Relaxed structures from a DFT study of interstitial F in amorphous In-Ga-Zn oxide (In:Ga:Zn = 3:2:1)

They can include metastable forms and reference structures, such as a clean host or a free molecule. Learned potentials proposed many of the starting structures, and made any amorphous part.

A periodic cell (FGa24In36O102Zn12, charge -1), relaxed in r2SCAN:
175
Lattice="13.0751 0 0 0 13.0751 0 0 0 13.0751" pbc="T T T"
O 6.46 3.011 0.068
In 7.816 7.473 0.331
O 11.67 0.413 0.4
In 8.144 1.944 0.605
In 12.176 2.395 0.68
Zn 2.277 2.832 0.746
Zn 12.583 7.421 0.748
O 1.085 1.215 0.824
O 4.152 6.091 0.816
O 5.995 8.599 0.85
In 9.299 4.762 0.94
O 1.02 11.607 0.888
In 7.052 12.126 1.034
O 0.442 3.894 1.081
O 7.343 5.58 1.116
O 10.682 11.159 1.149
In 5.582 4.478 1.291
O 3.181 9.115 1.288
O 3.492 13.021 1.515
Ga 4.475 7.762 1.558
In 12.558 10.277 1.57
Ga 9.581 9.648 1.709
O 9.058 0.519 1.82
O 11.133 8.413 1.752
O 6.543 0.851 2.005
O 3.908 3.128 1.99
Ga 1.685 12.962 2.148
Zn 4.665 1.268 2.253
O 0.55 6.85 2.291
O 7.977 10.813 2.261
O 10.896 5.095 2.391
O 8.516 8.1 2.36
In 10.921 12.949 2.402
O 8.54 3.307 2.525
In 0.006 4.925 2.787
Ga 3.301 10.312 2.767
O 11.751 2.129 2.885
In 6.752 9.145 2.979
O 5.126 10.632 2.954
O 12.852 12.682 3.099
In 10.293 7.044 3.183
O 5.333 7.574 3.239
Zn 10.327 3.464 3.412
O 5.553 4.662 3.408
O 1.683 1.315 3.499
O 0.05 9.836 3.468
O 2.32 11.697 3.495
In 8.1 1.114 3.583
O 1.805 4.31 3.654
O 10.061 10.053 3.714
Ga 3.639 4.107 3.759
In 0.902 8.016 3.902
Zn 7.577 4.559 3.984
O 2.826 8.974 3.963
Ga 12.979 1.34 4.108
Zn 8.646 11.318 4.135
O 4.69 0.581 4.264
O 9.876 12.955 4.294
O 9.021 5.882 4.354
Ga 5.312 6.264 4.546
Ga 2.967 1.125 4.746
In 0.549 11.421 4.733
In 5.53 11.681 4.688
O 11.704 7.702 4.753
O 7.417 2.615 4.882
O 7.204 10.034 4.871
O 12.366 4.989 4.958
O 3.68 5.646 5.025
O 7.282 12.762 4.974
Ga 10.893 9.327 5.15
O 3.692 2.823 5.159
O 10.271 2.788 5.229
Zn 1.351 4.214 5.466
O 12.687 0.12 5.641
O 0.214 2.559 5.612
In 5.563 1.998 5.729
O 6.659 5.75 5.668
Ga 2.986 9.398 5.726
O 1.36 7.451 5.811
Ga 11.735 3.559 6.002
O 11.888 10.623 6.022
O 4.248 10.867 6.092
In 10.742 12.599 6.2
O 2.332 0.347 6.252
Ga 8.692 2.708 6.285
In 8.626 6.489 6.326
O 1.559 10.394 6.307
In 12.588 6.555 6.45
O 9.565 8.627 6.367
Ga 8.058 9.735 6.536
O 4.073 8.198 6.558
O 8.657 4.366 6.923
F 7.118 8.103 6.943
O 9.202 11.292 6.914
Zn 0.701 1.114 6.994
In 2.973 6.413 6.967
O 5.524 0.289 7.148
O 8.977 1.105 7.115
O 1.184 5.106 7.151
In 7.513 12.601 7.225
O 6.275 2.914 7.43
Zn 6.367 4.905 7.537
O 10.521 6.373 7.48
In 3.514 12.345 7.545
O 6.809 10.64 7.611
In 0.083 10.05 7.727
O 11.649 3.852 7.786
In 5.122 9.512 7.775
O 4.509 5.354 8.025
O 12.802 7.926 8.078
O 11.073 12.965 8.278
O 7.756 6.006 8.626
In 10.645 8.121 8.604
In 9.735 4.658 8.673
O 0.523 1.752 8.771
In 0.45 3.907 8.78
O 3.618 10.671 8.81
O 0.922 11.743 8.81
In 5.446 1.645 8.897
O 2.615 7.314 8.948
O 11.434 10.072 8.923
Zn 9.91 11.292 8.922
O 3.563 0.713 9.049
Ga 9.707 1.048 9.045
O 5.577 8.109 9.232
O 8.391 12.726 9.296
O 2.447 3.627 9.443
O 9.36 2.751 9.511
O 8.793 8.652 9.47
Ga 4.025 4.545 9.584
Ga 7.298 7.486 9.572
In 12.617 0.111 9.797
Ga 2.149 10.877 9.921
In 0.783 7.282 9.974
O 5.197 3.279 10.145
Ga 4.049 7.516 10.067
O 0.253 5.314 10.282
O 1.016 9.405 10.348
In 2.373 1.798 10.352
O 10.334 4.969 10.584
O 11.514 7.788 10.622
O 6.052 0.688 10.673
O 10.729 0.82 10.703
Ga 7.325 12.504 10.836
O 4.204 5.863 10.912
O 7.092 10.679 10.867
O 9.961 10.767 10.949
Zn 10.579 2.99 11.105
In 12.037 9.806 11.073
O 1.09 0.458 11.188
Ga 8.568 9.536 11.181
O 7.174 7.989 11.404
O 3.969 8.703 11.483
Ga 10.906 6.318 11.606
O 12.351 11.78 11.559
O 12.469 3.04 11.739
O 2.68 11.16 11.658
Zn 5.392 2.273 11.773
O 1.783 7.15 12.016
In 5.695 9.622 12.04
O 3.587 1.609 12.123
Ga 0.355 4.594 12.1
In 10.338 12.423 12.231
O 2.214 4.246 12.354
Ga 3.046 5.873 12.381
O 8.217 13 12.449
In 2.104 9.22 12.47
In 3.733 12.67 12.583
O 12.273 5.896 12.749
Ga 0.356 12.878 12.754
O 9.597 6.475 12.893
O 13.072 9.151 12.944
O 5.49 11.565 12.887
O 8.769 9.372 13.032
O 9.904 2.977 13.071

A periodic cell (FGa24In36O102Zn12, charge -1), relaxed in HSE06:
175
Lattice="13.0751 0 0 0 13.0751 0 0 0 13.0751" pbc="T T T"
O 9.865 2.996 0.004
O 6.427 2.982 0.108
In 7.819 7.47 0.318
O 11.658 0.421 0.392
In 8.133 1.973 0.652
In 12.162 2.396 0.696
O 1.074 1.236 0.834
O 4.157 6.093 0.813
Zn 12.585 7.428 0.767
O 5.996 8.593 0.838
Zn 2.187 2.923 0.901
O 1.006 11.634 0.878
In 9.297 4.78 0.956
In 7.067 12.131 1.012
O 7.333 5.576 1.067
O 0.384 3.897 1.16
O 10.687 11.159 1.169
In 5.579 4.487 1.291
O 3.18 9.104 1.285
O 3.484 13.033 1.512
Ga 4.482 7.761 1.551
In 12.562 10.291 1.553
Ga 9.583 9.637 1.703
O 9.065 0.559 1.845
O 11.122 8.407 1.754
O 6.551 0.827 2.015
O 3.897 3.143 2.017
Ga 1.681 12.964 2.141
Zn 4.669 1.274 2.244
O 7.971 10.816 2.242
O 0.541 6.863 2.323
O 8.5 8.097 2.342
O 10.881 5.113 2.414
In 10.917 12.955 2.396
O 8.535 3.344 2.526
In 13.068 4.959 2.836
Ga 3.291 10.293 2.767
O 11.729 2.095 2.89
In 6.752 9.147 2.96
O 5.111 10.613 2.959
O 12.84 12.676 3.093
In 10.277 7.064 3.193
O 5.335 7.581 3.233
Zn 10.326 3.451 3.406
O 5.558 4.675 3.396
O 0.051 9.832 3.438
O 1.681 1.297 3.51
O 2.304 11.679 3.473
In 8.094 1.075 3.603
O 1.81 4.321 3.665
O 10.033 10 3.723
Ga 3.643 4.12 3.779
In 0.892 8.032 3.924
Zn 7.586 4.571 3.992
O 2.815 8.977 3.981
Ga 12.973 1.32 4.104
Zn 8.648 11.293 4.125
O 4.696 0.577 4.27
O 9.881 12.924 4.294
O 9.004 5.926 4.368
Ga 5.324 6.265 4.532
Ga 2.975 1.123 4.746
In 0.537 11.403 4.705
In 5.534 11.676 4.664
O 11.688 7.696 4.767
O 7.426 2.59 4.876
O 7.189 10.027 4.85
O 12.365 4.976 4.977
O 3.702 5.653 5.037
O 7.28 12.738 4.969
O 3.711 2.815 5.151
O 10.269 2.786 5.234
Ga 10.859 9.303 5.173
Zn 1.337 4.203 5.473
O 12.697 0.091 5.629
O 0.201 2.539 5.604
In 5.572 1.998 5.723
O 6.659 5.75 5.664
Ga 3.006 9.454 5.724
O 1.33 7.381 5.794
Ga 11.733 3.542 6.009
O 11.873 10.602 6.014
O 4.255 10.898 6.083
In 10.757 12.558 6.185
O 2.366 0.348 6.26
Ga 8.688 2.711 6.286
In 8.62 6.485 6.347
O 1.519 10.365 6.274
O 9.53 8.613 6.377
In 12.575 6.543 6.46
Ga 8.031 9.727 6.515
O 4.03 8.236 6.593
O 8.697 4.368 6.922
F 7.075 8.111 6.919
O 9.193 11.281 6.885
Zn 0.715 1.091 6.978
In 2.96 6.428 6.965
O 5.569 0.314 7.148
O 8.947 1.115 7.129
O 1.202 5.086 7.163
In 7.529 12.589 7.216
O 6.268 2.945 7.401
Zn 6.33 4.937 7.532
O 10.529 6.385 7.493
In 3.589 12.384 7.539
O 6.793 10.641 7.593
In 0.068 10.044 7.713
O 11.678 3.866 7.785
In 5.115 9.515 7.796
O 4.471 5.357 8.034
O 12.805 7.926 8.078
O 11.081 12.966 8.246
O 7.75 6.029 8.593
In 10.653 8.109 8.632
In 9.769 4.65 8.661
O 0.53 1.743 8.752
In 0.479 3.893 8.777
O 3.616 10.706 8.792
O 0.892 11.716 8.82
In 5.491 1.687 8.883
O 11.433 10.056 8.917
Zn 9.925 11.288 8.915
O 3.613 0.757 9.009
Ga 9.718 1.041 9.027
O 2.614 7.313 8.957
O 5.572 8.105 9.235
O 8.432 12.694 9.284
O 9.4 2.749 9.498
O 2.441 3.611 9.515
O 8.803 8.64 9.486
Ga 4.014 4.54 9.594
Ga 7.299 7.49 9.569
In 12.619 0.114 9.783
Ga 2.144 10.865 9.907
In 0.79 7.277 9.968
O 5.221 3.304 10.136
Ga 4.046 7.511 10.078
In 2.409 1.754 10.346
O 0.262 5.309 10.268
O 1.021 9.392 10.35
O 6.166 0.736 10.611
O 10.322 4.996 10.571
O 11.518 7.797 10.632
O 10.74 0.799 10.678
Ga 7.37 12.504 10.826
O 4.182 5.857 10.92
O 7.109 10.683 10.88
O 9.985 10.754 10.963
Zn 10.553 3.009 11.12
In 12.057 9.811 11.068
O 1.061 0.492 11.181
Ga 8.581 9.536 11.184
O 7.174 7.988 11.4
O 3.984 8.725 11.472
Ga 10.904 6.325 11.61
O 2.664 11.156 11.649
O 12.358 11.781 11.558
Zn 5.429 2.256 11.744
O 12.43 3.067 11.783
O 3.659 1.51 12.038
O 1.801 7.161 11.998
In 5.714 9.615 12.038
Ga 0.339 4.607 12.082
In 10.354 12.426 12.211
O 2.17 4.269 12.432
Ga 3.035 5.871 12.392
In 2.114 9.213 12.459
O 8.239 12.985 12.457
In 3.731 12.627 12.606
O 12.286 5.92 12.736
Ga 0.348 12.903 12.748
O 9.597 6.469 12.894
O 5.501 11.553 12.888
O 0.013 9.158 12.95
O 8.776 9.356 13.027
